Relaxed point defects in MgAl2SiC3 (P63mc)

Each is one defect in a periodic cell, named by the atoms that it adds and removes. Nearby atoms may have rearranged, and its site needn't be the most stable one. Unless it was free, the lattice is the bulk crystal's, which may come from another functional.

One interstitial C atom (Al36C55Mg18Si18, charge +3, atomic moments summing to 0.5 μB), loosely relaxed in r2SCAN:
127
Lattice="9.8442 0 0 4.9221 8.5253 0 0 0 16.5579" pbc="T T T"
Mg 1.721 2.942 0.036
Mg 4.864 2.938 0.042
Mg 4.873 8.413 0.046
Mg 11.547 8.423 0.045
Mg 3.298 0.052 0.134
Mg 3.283 5.659 0.068
Mg 6.55 5.742 0.109
Mg 9.861 5.743 0.104
C 8.224 2.098 1.427
C 13.125 7.438 1.412
C 8.201 4.802 1.456
C 3.292 1.873 1.642
C 6.861 1.832 1.71
C 4.952 4.666 1.665
C 11.458 4.661 1.654
C 6.513 7.588 1.662
C 9.896 7.591 1.665
C 9.567 1.834 1.784
Al 1.593 0.953 2.17
Al 5.005 0.958 2.179
Al 3.286 3.766 2.161
Al 6.662 3.87 2.203
Al 9.753 3.878 2.203
Al 4.873 6.586 2.168
Al 8.209 6.636 2.154
Al 11.54 6.579 2.165
Al 8.181 0.447 2.488
Al 6.548 7.562 3.934
Al 9.864 7.561 3.929
Al 3.286 1.864 3.967
Al 4.928 4.679 3.966
Al 11.487 4.677 3.983
C 1.635 0.936 4.243
C 4.938 0.933 4.248
Al 9.809 1.856 4.207
Al 6.596 1.859 4.303
C 3.289 3.756 4.272
C 6.589 3.762 4.259
C 9.83 3.762 4.259
Al 8.207 4.76 4.316
C 4.951 6.569 4.286
C 11.467 6.57 4.284
C 8.209 6.659 4.26
C 8.208 0.826 4.369
Al 13.129 7.429 4.562
Si 1.662 0.918 6.126
Si 4.89 0.911 6.132
Si 3.282 3.752 6.131
Si 8.202 6.68 6.139
Si 8.212 0.91 6.233
Si 6.541 3.785 6.157
Si 9.866 3.768 6.153
Si 5.014 6.545 6.168
Si 11.395 6.548 6.167
C 3.275 1.856 6.739
C 6.553 1.869 6.674
C 9.845 1.868 6.695
C 8.199 4.729 6.664
C 13.121 7.493 6.692
C 4.931 4.689 6.765
C 11.466 4.688 6.764
C 6.57 7.562 6.764
C 9.826 7.562 6.769
Mg 0.036 0.006 8.449
Mg 3.282 0.018 8.445
Mg 6.535 0.002 8.446
Mg 8.211 2.862 8.449
Mg 11.484 2.857 8.449
Mg 13.128 5.7 8.446
Mg 4.925 2.86 8.452
Mg 6.569 5.701 8.462
Mg 9.842 5.701 8.458
C 8.208 0.966 9.768
C 1.64 0.976 9.908
C 4.933 0.977 9.903
C 3.286 3.813 9.896
C 6.573 3.807 9.889
C 9.842 3.807 9.889
C 4.925 6.657 9.892
C 8.208 6.657 9.897
C 11.493 6.657 9.896
Al 3.283 1.92 10.415
Al 6.604 1.896 10.422
Al 9.806 1.898 10.424
Al 4.924 4.756 10.418
Al 8.205 4.757 10.42
Al 11.483 4.755 10.417
Al 6.56 7.602 10.417
Al 9.849 7.602 10.416
Al 13.128 7.636 10.419
Al 1.645 0.979 12.196
Al 4.923 0.979 12.197
Al 3.283 3.813 12.221
Al 6.564 3.813 12.229
Al 9.847 3.813 12.231
Al 4.928 6.655 12.217
Al 8.206 6.679 12.198
Al 11.483 6.656 12.212
Al 8.206 0.966 12.44
C 3.282 1.918 12.528
C 6.556 1.919 12.512
C 9.85 1.92 12.512
C 4.92 4.759 12.51
C 8.202 4.777 12.489
C 11.485 4.76 12.51
C 6.56 7.612 12.514
C 9.846 7.612 12.514
C 13.125 7.585 12.506
Si 8.206 4.854 14.308
Si 3.286 1.922 14.378
Si 6.543 1.925 14.371
Si 9.872 1.923 14.372
Si 4.928 4.784 14.357
Si 11.487 4.785 14.357
Si 6.576 7.623 14.367
Si 9.84 7.622 14.367
Si 13.131 7.572 14.359
C 8.214 0.973 14.928
C 1.641 0.998 15.037
C 4.94 0.996 15.035
C 3.29 3.836 15.018
C 6.553 3.848 14.972
C 9.868 3.843 14.976
C 4.943 6.659 14.995
C 8.212 6.695 14.99
C 11.483 6.66 14.997
Mg 8.201 3.245 16.285

One interstitial C atom (Al36C55Mg18Si18, charge -1, atomic moments summing to 0.5 μB), loosely relaxed in r2SCAN:
127
Lattice="9.8442 0 0 4.9221 8.5253 0 0 0 16.5579" pbc="T T T"
Mg 1.664 2.852 0.114
Mg 3.313 5.641 0.104
Mg 9.829 5.633 0.104
Mg 11.509 8.507 0.138
Mg 4.937 2.821 0.162
Mg 8.224 2.81 0.158
Mg 6.587 5.605 0.195
Mg 4.924 8.405 0.153
Mg 8.348 8.45 0.215
C 11.495 4.703 1.538
C 6.587 1.859 1.614
C 13.134 7.537 1.647
C 3.308 1.87 1.688
C 9.865 1.859 1.656
C 4.935 4.683 1.675
C 8.22 4.681 1.681
C 9.861 7.545 1.668
C 6.57 7.49 1.763
Al 1.667 0.891 2.103
Al 11.501 6.562 2.15
Al 4.97 0.935 2.182
Al 8.215 0.918 2.159
Al 6.58 3.731 2.186
Al 3.264 3.781 2.166
Al 9.896 3.771 2.163
Al 4.923 6.575 2.181
Al 8.228 6.576 2.184
Al 3.285 1.86 3.934
Al 9.876 1.852 3.941
Al 6.571 7.532 3.938
Al 4.933 4.698 3.979
Al 8.219 4.698 3.977
Al 13.137 7.548 3.985
Al 9.852 7.551 3.974
Al 6.583 1.862 4.077
Al 11.495 4.709 4.172
C 1.662 0.906 4.276
C 4.935 0.922 4.276
C 8.232 0.918 4.27
C 9.857 3.748 4.271
C 3.298 3.756 4.274
C 6.578 3.764 4.291
C 4.925 6.593 4.287
C 8.226 6.595 4.285
C 11.496 6.615 4.273
Si 1.648 0.916 6.128
Si 4.917 0.928 6.139
Si 8.224 0.924 6.138
Si 3.308 3.748 6.138
Si 9.828 3.748 6.138
Si 4.93 6.606 6.136
Si 8.204 6.606 6.136
Si 11.486 6.632 6.143
Si 6.567 3.775 6.158
C 6.566 1.862 6.736
C 11.485 4.706 6.708
C 3.288 1.871 6.763
C 9.838 1.871 6.76
C 4.918 4.711 6.772
C 8.205 4.709 6.77
C 6.563 7.539 6.765
C 9.84 7.558 6.765
C 13.126 7.556 6.763
Mg 3.253 0.031 8.429
Mg 6.55 0.02 8.432
Mg 9.849 0.03 8.425
Mg 11.474 2.839 8.415
Mg 9.817 5.706 8.424
Mg 13.132 5.705 8.42
Mg 4.889 2.853 8.457
Mg 8.2 2.855 8.451
Mg 6.55 5.748 8.457
C 1.624 0.988 9.759
C 4.895 0.981 9.93
C 8.192 0.975 9.925
C 3.27 3.825 9.933
C 6.549 3.811 9.873
C 9.83 3.833 9.918
C 11.469 6.672 9.879
C 4.927 6.676 9.954
C 8.17 6.68 9.954
Al 6.538 1.927 10.435
Al 9.876 1.899 10.445
Al 4.931 4.764 10.438
Al 8.16 4.768 10.432
Al 11.47 4.791 10.412
Al 9.828 7.606 10.438
Al 13.103 7.598 10.431
Al 3.204 1.892 10.459
Al 6.543 7.702 10.476
Al 8.184 0.98 12.212
Al 3.27 3.847 12.189
Al 9.823 3.852 12.171
Al 4.919 6.671 12.241
Al 8.167 6.674 12.248
Al 4.897 0.985 12.255
Al 6.549 3.81 12.307
Al 11.465 6.676 12.331
C 6.543 1.911 12.539
C 3.28 1.962 12.529
C 9.781 1.97 12.481
C 4.913 4.771 12.524
C 8.177 4.772 12.516
C 11.466 4.772 12.534
C 9.808 7.614 12.549
C 13.117 7.611 12.541
C 6.536 7.63 12.647
Al 1.607 1.035 12.713
Si 9.748 2.096 14.344
Si 6.554 1.912 14.41
Si 3.315 2.126 14.403
Si 4.896 4.767 14.397
Si 8.208 4.752 14.387
Si 11.471 4.789 14.398
Si 9.795 7.608 14.414
Si 13.134 7.603 14.403
Si 6.541 7.343 14.533
C 1.599 1.544 14.841
C 4.899 1.014 15.035
C 8.224 1.002 15.022
C 6.561 3.807 15.002
C 3.325 3.917 15.029
C 9.788 3.891 15
C 8.227 6.513 15.042
C 11.473 6.695 15.001
C 4.871 6.543 15.059
C 1.823 0.301 15.535

One interstitial C atom (Al36C55Mg18Si18, charge -3, atomic moments summing to 0.3 μB), loosely relaxed in r2SCAN:
127
Lattice="9.8442 0 0 4.9221 8.5253 0 0 0 16.5579" pbc="T T T"
Mg 14.469 8.375 0.024
Mg 3.29 5.63 0.084
Mg 9.852 5.634 0.073
Mg 11.487 8.505 0.148
Mg 4.915 2.823 0.163
Mg 8.213 2.825 0.162
Mg 6.532 5.607 0.226
Al 1.639 0.768 1.385
C 11.483 4.707 1.487
C 6.556 1.85 1.632
C 3.277 1.854 1.648
C 9.854 7.529 1.592
C 9.836 1.854 1.663
C 4.902 4.665 1.682
C 8.215 4.67 1.674
C 13.1 7.534 1.651
C 6.558 7.4 1.794
Al 3.223 3.762 2.147
Al 9.903 3.761 2.144
Al 4.926 0.903 2.156
Al 8.192 0.922 2.164
Al 6.563 3.728 2.189
Al 11.471 6.549 2.155
Al 4.893 6.566 2.174
Al 8.236 6.574 2.167
Al 3.171 1.795 3.798
Al 9.947 1.792 3.8
Al 6.556 7.588 3.836
Al 6.559 1.849 4.046
Al 4.905 4.684 3.966
Al 8.216 4.684 3.966
Al 13.129 7.552 3.982
Al 9.829 7.549 4.071
C 4.888 0.931 4.253
C 8.233 0.927 4.265
C 3.278 3.709 4.262
C 9.85 3.711 4.258
C 6.563 3.756 4.282
Al 11.483 4.687 4.252
C 4.915 6.588 4.28
C 8.199 6.586 4.281
C 11.487 6.604 4.26
C 1.641 0.881 4.4
Si 4.89 0.943 6.125
Si 8.222 0.939 6.136
Si 3.308 3.711 6.129
Si 9.805 3.707 6.125
Si 4.931 6.601 6.126
Si 8.166 6.599 6.127
Si 11.488 6.635 6.139
Si 1.632 0.905 6.18
Si 6.563 3.766 6.15
C 6.545 1.86 6.728
C 11.471 4.7 6.682
C 9.837 7.555 6.725
C 3.298 1.873 6.825
C 9.812 1.873 6.83
C 4.911 4.696 6.765
C 8.2 4.694 6.758
C 6.538 7.514 6.814
C 13.117 7.553 6.765
Mg 3.255 0.03 8.426
Mg 1.638 2.827 8.415
Mg 3.302 5.703 8.413
Mg 9.792 5.714 8.414
Mg 0.046 0.033 8.464
Mg 6.553 0.026 8.453
Mg 4.896 2.854 8.467
Mg 8.248 2.882 8.492
Mg 6.572 5.787 8.464
C 1.653 0.991 9.772
C 8.191 6.698 9.794
C 8.223 0.99 9.934
C 3.288 3.845 9.92
C 6.577 3.832 9.928
C 9.839 3.846 9.943
C 11.486 6.686 9.939
C 4.921 0.982 9.96
C 4.968 6.698 9.995
Al 6.576 1.93 10.448
Al 11.483 4.781 10.416
Al 13.145 7.624 10.449
Al 3.22 1.91 10.472
Al 9.911 1.899 10.482
Al 4.942 4.785 10.451
Al 8.184 4.862 10.472
Al 9.779 7.585 10.463
Al 6.633 7.697 10.528
Al 4.923 0.998 12.224
Al 3.292 3.864 12.227
Al 9.832 3.863 12.198
Al 11.487 6.68 12.231
Al 8.213 0.994 12.28
Al 6.565 3.821 12.263
Al 4.954 6.69 12.271
C 3.313 1.979 12.51
C 9.816 1.984 12.516
C 4.938 4.785 12.536
C 8.186 4.781 12.535
C 11.48 4.787 12.542
C 9.843 7.624 12.546
C 13.132 7.613 12.542
C 6.563 1.925 12.555
Al 8.18 6.688 12.709
C 6.539 7.663 12.735
Al 1.643 1.053 12.803
Si 6.568 1.924 14.425
Si 3.343 2.104 14.387
Si 9.788 2.105 14.394
Si 8.196 4.716 14.419
Si 4.921 4.767 14.41
Si 11.501 4.813 14.401
Si 9.93 7.626 14.402
Si 13.128 7.574 14.39
Si 6.519 7.438 14.696
C 1.651 1.509 14.843
C 8.273 6.556 14.939
C 4.929 1.013 15.027
C 8.231 1.007 15.019
C 6.564 3.816 15.043
C 3.348 3.914 15.003
C 9.781 3.908 15.017
C 11.514 6.71 15.004
C 4.861 6.541 15.077
C 1.631 0.34 15.858
Mg 11.501 2.994 16.511
Mg 8.497 8.375 16.546

One interstitial Mg atom (Al36C54Mg19Si18, charge +2), loosely relaxed in r2SCAN:
127
Lattice="9.8442 0 0 4.9221 8.5253 0 0 0 16.5579" pbc="T T T"
Mg 9.848 5.685 0.037
Mg 0.003 0.002 0.063
Mg 3.311 0.002 0.091
Mg 6.537 0.002 0.09
Mg 4.924 2.842 0.118
Mg 1.658 2.866 0.089
Mg 8.193 2.866 0.09
Mg 3.27 5.66 0.091
Mg 6.579 5.661 0.089
C 3.284 1.894 1.639
C 6.555 1.895 1.642
C 4.92 4.726 1.642
C 8.195 4.73 1.582
C 11.491 4.729 1.579
C 9.843 7.584 1.58
C 9.842 1.907 1.661
C 6.573 7.567 1.661
C 13.111 7.568 1.662
Al 4.923 0.938 2.133
Al 1.656 0.955 2.077
Al 8.191 0.956 2.077
Al 3.274 3.793 2.133
Al 6.574 3.794 2.132
Al 9.847 3.848 2.088
Al 4.924 6.614 2.075
Al 8.256 6.603 2.088
Al 11.438 6.602 2.089
Al 9.842 1.988 3.787
Al 6.644 7.527 3.786
Al 13.044 7.529 3.785
Al 3.271 1.887 3.928
Al 6.57 1.888 3.923
Al 4.921 4.743 3.92
Al 8.201 4.734 3.982
Al 11.488 4.734 3.987
Al 9.844 7.58 3.985
C 9.847 3.815 4.247
C 8.227 6.62 4.246
C 11.467 6.621 4.247
C 1.614 0.931 4.293
C 8.232 0.934 4.292
C 4.924 0.955 4.26
C 3.289 3.786 4.26
C 6.561 3.788 4.259
C 4.925 6.661 4.291
Mg 4.919 8.521 5.266
Si 4.919 0.941 6.125
Si 3.275 3.787 6.125
Si 6.566 3.789 6.123
Si 9.843 3.784 6.117
Si 8.2 6.629 6.117
Si 11.486 6.63 6.118
Si 1.798 1.037 6.226
Si 8.039 1.045 6.225
Si 4.924 6.436 6.225
C 8.19 4.725 6.744
C 11.485 4.725 6.743
C 9.837 7.579 6.742
C 3.326 1.916 6.782
C 6.502 1.919 6.782
C 9.835 1.893 6.774
C 4.915 4.666 6.782
C 6.559 7.567 6.774
C 13.117 7.569 6.775
Mg 4.923 2.841 8.441
Mg 9.845 5.683 8.433
Mg 8.22 2.875 8.483
Mg 11.47 2.875 8.482
Mg 6.601 5.681 8.483
Mg 13.092 5.681 8.481
Mg 4.921 8.523 8.464
Mg 8.226 8.496 8.482
Mg 11.467 8.496 8.481
C 4.926 0.945 9.928
C 8.206 0.95 9.929
C 1.645 0.951 9.929
C 3.281 3.794 9.928
C 6.571 3.794 9.928
C 9.848 3.792 9.926
C 4.926 6.632 9.929
C 8.207 6.633 9.926
C 11.488 6.633 9.927
Al 3.282 1.894 10.443
Al 6.563 1.894 10.442
Al 4.922 4.735 10.442
Al 9.844 1.891 10.451
Al 8.211 4.74 10.46
Al 11.477 4.74 10.46
Al 6.561 7.579 10.451
Al 9.844 7.568 10.46
Al 13.128 7.578 10.451
Al 1.644 0.949 12.261
Al 8.204 0.949 12.261
Al 4.924 0.951 12.259
Al 3.286 3.789 12.259
Al 6.562 3.788 12.258
Al 9.846 3.786 12.278
Al 4.924 6.63 12.261
Al 8.202 6.633 12.278
Al 11.489 6.633 12.278
C 8.201 4.734 12.547
C 11.485 4.734 12.548
C 9.843 7.577 12.548
C 3.28 1.893 12.551
C 6.562 1.893 12.552
C 9.843 1.89 12.552
C 4.921 4.735 12.551
C 6.559 7.578 12.552
C 13.127 7.577 12.552
Si 3.289 1.9 14.406
Si 6.562 1.899 14.406
Si 9.849 1.895 14.406
Si 4.927 4.734 14.406
Si 8.203 4.737 14.398
Si 11.492 4.736 14.399
Si 6.564 7.581 14.406
Si 9.849 7.585 14.399
Si 13.131 7.582 14.406
C 1.65 0.953 15.049
C 4.93 0.954 15.04
C 3.291 3.796 15.04
C 6.571 3.795 15.041
C 9.851 3.793 15.029
C 4.929 6.635 15.05
C 8.21 6.639 15.028
C 11.496 6.638 15.029
C 8.211 0.955 15.05

One interstitial Mg atom (Al36C54Mg19Si18, charge +1, atomic moments summing to 0.3 μB), loosely relaxed in r2SCAN:
127
Lattice="9.8442 0 0 4.9221 8.5253 0 0 0 16.5579" pbc="T T T"
Mg 0.003 0.002 0.077
Mg 4.924 2.842 0.139
Mg 8.195 2.871 0.102
Mg 11.498 2.87 0.103
Mg 6.583 5.663 0.102
Mg 9.846 5.686 0.052
Mg 13.109 5.661 0.102
Mg 8.234 8.521 0.102
Mg 11.457 8.52 0.102
C 3.285 1.897 1.642
C 6.555 1.898 1.65
C 4.92 4.731 1.649
C 8.197 4.732 1.567
C 11.489 4.732 1.566
C 9.842 7.581 1.564
C 9.84 1.911 1.668
C 6.575 7.568 1.667
C 13.109 7.569 1.669
Al 4.924 0.93 2.145
Al 1.656 0.958 2.092
Al 8.19 0.958 2.091
Al 3.269 3.801 2.146
Al 6.581 3.803 2.148
Al 9.845 3.859 2.11
Al 4.924 6.619 2.09
Al 8.261 6.599 2.111
Al 11.431 6.6 2.111
Al 9.843 1.986 3.804
Al 6.639 7.538 3.806
Al 13.05 7.54 3.806
Al 3.275 1.892 3.941
Al 6.569 1.892 3.942
Al 4.923 4.754 3.944
Al 11.491 4.735 4.048
Al 9.845 7.584 4.047
Al 8.203 4.737 4.057
C 8.224 6.627 4.249
C 1.619 0.94 4.294
C 8.231 0.939 4.306
C 4.925 0.959 4.263
C 3.295 3.791 4.268
C 6.559 3.792 4.269
C 9.85 3.815 4.25
C 11.472 6.625 4.253
C 4.925 6.675 4.305
Mg 9.849 0.02 5.316
Si 4.915 0.958 6.135
Si 3.278 3.787 6.141
Si 6.557 3.791 6.14
Si 9.861 3.77 6.128
Si 11.493 6.647 6.131
Si 8.195 6.66 6.127
Si 1.829 1.088 6.22
Si 8.009 1.057 6.24
Si 4.909 6.447 6.238
C 8.197 4.726 6.732
C 11.483 4.725 6.738
C 9.835 7.58 6.732
C 3.356 1.927 6.796
C 6.478 1.924 6.792
C 9.853 1.885 6.773
C 4.917 4.674 6.788
C 6.571 7.581 6.778
C 13.109 7.563 6.78
Mg 9.844 0.003 8.427
Mg 4.921 2.831 8.41
Mg 8.22 2.855 8.444
Mg 11.471 2.859 8.444
Mg 9.842 5.671 8.399
Mg 8.22 8.493 8.448
Mg 6.598 5.675 8.452
Mg 13.089 5.673 8.457
Mg 11.466 8.491 8.454
C 1.645 0.946 9.926
C 4.925 0.939 9.925
C 8.205 0.945 9.928
C 3.279 3.789 9.924
C 6.571 3.789 9.924
C 9.847 3.785 9.914
C 4.925 6.626 9.927
C 8.206 6.627 9.917
C 11.487 6.627 9.92
Al 3.281 1.889 10.427
Al 6.562 1.889 10.426
Al 9.844 1.888 10.434
Al 4.922 4.728 10.426
Al 8.212 4.733 10.441
Al 11.474 4.733 10.442
Al 6.561 7.573 10.433
Al 9.842 7.562 10.441
Al 13.127 7.573 10.434
Al 1.644 0.945 12.243
Al 4.924 0.946 12.243
Al 8.203 0.945 12.243
Al 3.285 3.785 12.243
Al 6.562 3.784 12.242
Al 4.923 6.626 12.241
Al 9.845 3.782 12.267
Al 8.201 6.629 12.264
Al 11.489 6.629 12.264
C 3.28 1.888 12.545
C 6.561 1.888 12.546
C 9.843 1.885 12.545
C 4.92 4.731 12.546
C 8.2 4.729 12.539
C 11.484 4.729 12.539
C 6.558 7.574 12.544
C 9.842 7.573 12.539
C 13.127 7.574 12.545
Si 3.288 1.894 14.403
Si 6.564 1.895 14.403
Si 9.847 1.892 14.401
Si 4.925 4.732 14.403
Si 8.202 4.732 14.393
Si 11.494 4.733 14.393
Si 6.566 7.578 14.401
Si 9.847 7.582 14.392
Si 13.129 7.577 14.401
C 1.647 0.95 15.045
C 8.212 0.949 15.046
C 4.931 0.951 15.035
C 3.291 3.79 15.035
C 6.569 3.791 15.035
C 9.853 3.791 15.02
C 4.93 6.635 15.045
C 8.21 6.634 15.02
C 11.493 6.634 15.021

One interstitial Al atom (Al37C54Mg18Si18, charge +3), loosely relaxed in r2SCAN:
127
Lattice="9.8442 0 0 4.9221 8.5253 0 0 0 16.5579" pbc="T T T"
Mg 11.486 3.378 0.017
Mg 8.668 8.258 0.02
Mg 14.308 8.259 0.032
Mg 4.931 2.847 0.083
Mg 8.197 2.849 0.081
Mg 6.566 5.673 0.081
Mg 6.564 0.06 0.188
Mg 3.333 5.653 0.189
Mg 9.791 5.652 0.191
Al 1.643 0.948 0.36
C 3.175 1.83 1.412
C 9.944 1.825 1.405
C 6.555 7.697 1.405
C 6.558 1.88 1.676
C 4.909 4.736 1.673
C 8.208 4.736 1.661
C 11.481 4.734 1.686
C 9.841 7.574 1.688
C 13.122 7.574 1.692
Al 6.563 3.788 2.13
Al 4.837 0.986 2.175
Al 8.288 0.985 2.176
Al 3.271 3.694 2.176
Al 9.855 3.695 2.174
Al 11.484 6.63 2.172
Al 4.997 6.684 2.175
Al 8.128 6.686 2.173
Al 1.638 0.945 2.531
Al 6.56 1.894 3.918
Al 4.921 4.732 3.917
Al 8.2 4.733 3.919
Al 11.483 4.738 3.946
Al 9.846 7.574 3.944
Al 13.121 7.574 3.944
C 4.924 0.945 4.266
C 8.203 0.946 4.265
C 3.28 3.792 4.266
C 6.564 3.789 4.257
C 9.846 3.792 4.265
C 4.921 6.63 4.265
C 8.208 6.63 4.265
C 11.486 6.631 4.272
C 1.642 0.948 4.405
Al 3.302 1.905 4.472
Al 9.82 1.906 4.477
Al 6.561 7.55 4.477
Si 4.981 0.902 6.149
Si 8.136 0.908 6.148
Si 6.56 3.783 6.105
Si 3.276 3.866 6.15
Si 9.837 3.865 6.15
Si 4.851 6.588 6.148
Si 8.267 6.589 6.149
Si 11.483 6.626 6.129
Si 1.64 0.942 6.271
C 3.291 1.901 6.69
C 9.82 1.897 6.687
C 6.552 7.546 6.688
C 6.553 1.872 6.761
C 4.907 4.734 6.761
C 8.201 4.735 6.759
C 11.473 4.746 6.767
C 9.854 7.559 6.766
C 13.102 7.563 6.766
Mg 4.937 2.849 8.417
Mg 8.188 2.848 8.416
Mg 6.561 5.666 8.419
Mg 8.247 8.5 8.449
Mg 14.722 8.5 8.449
Mg 11.485 2.891 8.451
Mg 9.854 5.689 8.455
Mg 13.118 5.689 8.451
Mg 11.486 8.514 8.453
C 1.644 0.949 9.871
C 4.924 0.95 9.893
C 8.207 0.951 9.893
C 3.285 3.791 9.893
C 6.566 3.79 9.882
C 9.846 3.791 9.893
C 4.926 6.632 9.892
C 8.206 6.633 9.894
C 11.489 6.633 9.912
Al 3.282 1.894 10.408
Al 6.561 1.9 10.415
Al 9.843 1.894 10.407
Al 4.928 4.731 10.414
Al 8.196 4.731 10.414
Al 11.484 4.729 10.42
Al 6.562 7.575 10.407
Al 9.84 7.58 10.42
Al 13.131 7.581 10.42
Al 1.642 0.948 12.232
Al 4.924 0.948 12.221
Al 8.204 0.95 12.222
Al 3.284 3.789 12.221
Al 6.563 3.789 12.249
Al 9.843 3.791 12.219
Al 4.925 6.629 12.222
Al 8.204 6.628 12.22
Al 11.487 6.632 12.165
C 3.28 1.893 12.523
C 6.561 1.89 12.521
C 9.843 1.894 12.523
C 4.919 4.735 12.521
C 8.203 4.734 12.521
C 11.483 4.739 12.494
C 6.562 7.576 12.523
C 9.847 7.573 12.493
C 13.121 7.574 12.494
Si 11.488 4.787 14.326
Si 9.889 7.555 14.326
Si 13.092 7.559 14.327
Si 3.304 1.908 14.373
Si 6.567 1.883 14.377
Si 9.829 1.908 14.374
Si 4.914 4.746 14.377
Si 8.217 4.745 14.377
Si 6.567 7.558 14.374
C 4.945 0.935 15.006
C 8.197 0.938 15.007
C 1.651 0.955 14.969
C 3.281 3.817 15.006
C 6.57 3.795 15.016
C 9.858 3.818 15.006
C 4.91 6.632 15.007
C 8.234 6.631 15.007
C 11.495 6.639 14.984

One interstitial Si atom (Al36C54Mg18Si19, charge +4), loosely relaxed in r2SCAN:
127
Lattice="9.8442 0 0 4.9221 8.5253 0 0 0 16.5579" pbc="T T T"
Mg 4.958 2.863 0.062
Mg 8.171 2.866 0.06
Mg 6.567 5.642 0.061
Mg 6.563 0.056 0.169
Mg 3.329 5.655 0.168
Mg 9.796 5.655 0.168
Si 1.64 0.945 0.449
C 3.13 1.804 1.372
C 9.993 1.798 1.366
C 6.556 7.754 1.365
C 8.206 4.735 1.646
C 6.559 1.884 1.663
C 4.912 4.735 1.66
C 11.482 4.734 1.664
C 9.84 7.576 1.666
C 13.124 7.576 1.669
Al 6.563 3.789 2.134
Al 4.84 0.974 2.16
Al 8.286 0.972 2.16
Al 3.262 3.704 2.16
Al 9.866 3.707 2.16
Al 11.485 6.631 2.162
Al 4.984 6.689 2.16
Al 8.143 6.688 2.16
Al 1.641 0.948 2.593
Al 6.561 1.893 3.912
Al 4.921 4.734 3.913
Al 8.201 4.733 3.92
Al 11.484 4.739 3.946
Al 9.847 7.575 3.944
Al 13.122 7.575 3.944
C 4.92 0.947 4.25
C 8.21 0.949 4.248
C 6.564 3.79 4.248
C 9.848 3.787 4.25
C 4.928 6.635 4.249
C 3.28 3.787 4.25
C 8.204 6.634 4.25
C 11.487 6.633 4.261
C 1.644 0.949 4.435
Al 3.307 1.908 4.511
Al 9.818 1.908 4.514
Al 6.563 7.548 4.513
Si 4.988 0.9 6.146
Si 8.133 0.905 6.145
Si 6.56 3.784 6.095
Si 3.277 3.872 6.147
Si 9.839 3.871 6.147
Si 4.849 6.587 6.145
Si 8.273 6.586 6.148
Si 11.484 6.628 6.123
Si 1.64 0.943 6.296
C 3.295 1.902 6.692
C 6.555 1.871 6.748
C 9.817 1.9 6.691
C 4.905 4.737 6.748
C 8.205 4.736 6.746
C 6.554 7.544 6.691
C 11.475 4.749 6.755
C 9.854 7.56 6.755
C 13.102 7.563 6.753
Mg 4.938 2.849 8.417
Mg 8.186 2.848 8.417
Mg 6.561 5.663 8.419
Mg 11.485 2.901 8.46
Mg 9.856 5.69 8.46
Mg 13.115 5.69 8.458
Mg 8.256 8.494 8.457
Mg 11.486 8.512 8.459
Mg 14.713 8.493 8.457
C 1.643 0.948 9.894
C 4.923 0.949 9.896
C 8.207 0.95 9.895
C 3.284 3.79 9.896
C 6.565 3.789 9.882
C 9.846 3.79 9.896
C 4.925 6.632 9.895
C 8.206 6.633 9.896
C 11.488 6.632 9.911
Al 3.288 1.898 10.405
Al 6.561 1.898 10.418
Al 9.836 1.897 10.404
Al 4.927 4.731 10.418
Al 8.196 4.731 10.417
Al 11.484 4.73 10.426
Al 6.562 7.566 10.403
Al 9.84 7.578 10.427
Al 13.129 7.579 10.426
Al 1.641 0.947 12.184
Al 4.92 0.948 12.23
Al 8.206 0.95 12.231
Al 3.282 3.786 12.229
Al 6.562 3.788 12.246
Al 9.844 3.787 12.226
Al 4.927 6.631 12.231
Al 8.202 6.63 12.226
Al 11.486 6.631 12.168
C 3.269 1.886 12.549
C 6.56 1.889 12.522
C 9.852 1.887 12.549
C 4.918 4.734 12.522
C 8.202 4.734 12.522
C 11.482 4.739 12.496
C 6.562 7.587 12.549
C 9.846 7.572 12.497
C 13.121 7.573 12.496
Si 11.487 4.79 14.323
Si 9.889 7.553 14.324
Si 13.089 7.555 14.324
Si 3.319 1.915 14.393
Si 6.566 1.885 14.373
Si 9.811 1.917 14.393
Si 4.914 4.744 14.373
Si 8.215 4.742 14.373
Si 6.567 7.54 14.393
C 4.949 0.939 15.011
C 8.191 0.94 15.011
C 3.285 3.817 15.012
C 6.568 3.794 15.021
C 9.853 3.82 15.013
C 4.911 6.625 15.012
C 8.231 6.622 15.013
C 11.493 6.639 14.986
C 1.648 0.954 15.113
Mg 11.486 3.364 16.545
Mg 8.658 8.264 16.545
Mg 14.316 8.265 16.554
